Relaxed crystal structures

BeGa2O4 (I-42d), relaxed in HSEsol:
{"group": "I-42d", "cell": {"a": 6.538, "c": 6.436}, "sites": [["Be", "4b", 0, 0, 0.5], ["Ga", "8d", 0.1532, 0.25, 0.125], ["O", "16e", 0.2932, 0.4916, 0.1444]]}
